Relaxed surfaces of DyNaO2 (I41/amd)

Miller indices refer to the conventional cell with roughly a = 4.6 Å, c = 10.4 Å. A slab's termination, or an adsorbate's site, needn't be the most stable one. Unless it was free, the lattice is the bulk crystal's, which may come from another functional.

A (100) slab (10 Dy, 10 Na and 20 O atoms), relaxed in r2SCAN+rVV10:
40
Lattice="4.5862 0 0 0 10.1343 0 0 0 24.5124" pbc="T T F"
Na 0 5.167 7.542
Na 2.293 7.501 7.542
O 2.293 0.269 7.64
O 0 2.265 7.64
Dy 2.293 2.565 7.778
O 2.293 4.76 7.758
O 0 7.908 7.758
Dy 0 10.103 7.778
O 2.293 2.748 9.949
Dy 2.293 5.091 9.949
Dy 0 7.577 9.949
O 0 9.92 9.949
Na 0 2.602 9.965
O 0 5.324 9.967
O 2.293 7.343 9.967
Na 2.293 10.066 9.965
Dy 0 0.006 12.256
O 2.293 0.25 12.256
O 0 2.284 12.256
Dy 2.293 2.528 12.256
O 2.293 4.764 12.256
Na 0 5.049 12.256
Na 2.293 7.619 12.256
O 0 7.904 12.256
Na 0 2.602 14.547
O 0 5.324 14.545
O 2.293 7.343 14.545
Na 2.293 10.066 14.547
O 2.293 2.748 14.563
Dy 2.293 5.091 14.564
Dy 0 7.577 14.564
O 0 9.92 14.563
Dy 2.293 2.565 16.735
Dy 0 10.103 16.735
O 2.293 4.76 16.755
O 0 7.908 16.755
O 2.293 0.269 16.872
O 0 2.265 16.872
Na 0 5.167 16.971
Na 2.293 7.501 16.971

A (101) slab (6 Dy, 6 Na and 12 O atoms), relaxed in r2SCAN+rVV10:
24
Lattice="4.5862 0 0 -2.2931 5.5619 0 0 0 26.8302" pbc="T T F"
Na 0 1.668 7.644
O 2.293 1.7 7.905
O 0 3.87 8.832
Dy 2.293 3.605 8.869
O 0 0.208 9.596
Dy 2.293 0.402 9.672
O 2.293 2.519 10.733
Na 0 2.686 10.83
Na 2.293 5.087 11.848
O 0 5.285 11.95
Dy 2.293 1.769 12.915
O 0 2.005 13.009
O 2.293 3.864 13.821
Dy 0 4.1 13.915
O 2.293 0.584 14.881
Na 0 0.782 14.982
Na 2.293 3.183 16.001
O 0 3.35 16.097
O 0 0.099 17.234
Dy 0 5.467 17.158
O 2.293 1.999 17.998
Dy 0 2.264 17.961
O 0 4.168 18.926
Na 2.293 4.201 19.187

A (001) slab (6 Dy, 6 Na and 12 O atoms), relaxed in r2SCAN+rVV10:
24
Lattice="4.5862 0 0 0 4.5862 0 0 0 28.5276" pbc="T T F"
O 0 0 7.74
Na 2.293 0 7.826
Dy 0 2.293 7.947
O 2.293 2.293 8.177
O 0 2.293 10.112
Na 0 0 10.316
Dy 2.293 2.293 10.438
O 2.293 0 10.721
O 2.293 2.293 12.713
Dy 2.293 0 12.982
Na 0 2.293 13.025
O 0 0 13.268
O 2.293 0 15.259
Dy 0 0 15.545
Na 2.293 2.293 15.503
O 0 2.293 15.815
O 0 0 17.807
Dy 0 2.293 18.089
Na 2.293 0 18.211
O 2.293 2.293 18.415
O 0 2.293 20.351
Dy 2.293 2.293 20.581
Na 0 0 20.702
O 2.293 0 20.788

A (100) slab (16 Dy, 16 Na and 32 O atoms), relaxed in r2SCAN+rVV10 with the first 16 atoms held:
64
Lattice="4.5862 0 0 0 10.1343 0 0 0 31.3917" pbc="T T F"
Na 2.293 0 14.549
Na 0 2.534 14.549
O 2.293 2.793 14.549
Dy 2.293 5.067 14.549
O 0 5.327 14.549
O 2.293 7.341 14.549
Dy 0 7.601 14.549
O 0 9.874 14.549
Dy 0 0 16.842
O 2.293 0.26 16.842
O 0 2.274 16.842
Dy 2.293 2.534 16.842
O 2.293 4.807 16.842
Na 0 5.067 16.842
Na 2.293 7.601 16.842
O 0 7.861 16.842
Na 0 5.156 7.537
Na 2.293 7.512 7.537
O 2.293 0.269 7.646
O 0 2.264 7.646
Dy 2.293 2.564 7.781
O 2.293 4.759 7.756
O 0 7.909 7.756
Dy 0 10.104 7.781
Dy 2.293 5.092 9.945
Dy 0 7.576 9.945
Na 0 2.594 9.972
O 2.293 2.756 9.952
O 0 5.324 9.966
O 2.293 7.344 9.966
O 0 9.912 9.952
Na 2.293 10.074 9.972
Dy 0 0.001 12.267
O 2.293 0.257 12.258
O 0 2.277 12.258
Dy 2.293 2.532 12.267
O 2.293 4.786 12.267
Na 0 5.06 12.256
Na 2.293 7.608 12.256
O 0 7.882 12.267
Na 0 2.541 19.136
O 2.293 2.815 19.125
Dy 2.293 5.069 19.125
O 0 5.324 19.134
O 2.293 7.344 19.134
Dy 0 7.599 19.125
O 0 9.853 19.125
Na 2.293 10.127 19.136
Dy 0 0.024 21.447
O 2.293 0.257 21.426
O 0 2.277 21.426
Dy 2.293 2.509 21.447
O 2.293 4.845 21.44
Na 0 5.007 21.42
Na 2.293 7.661 21.42
O 0 7.823 21.44
O 2.293 2.842 23.636
Dy 2.293 5.036 23.61
Dy 0 7.631 23.61
O 0 9.826 23.636
O 0 5.337 23.746
O 2.293 7.331 23.746
Na 2.293 0.088 23.854
Na 0 2.445 23.854
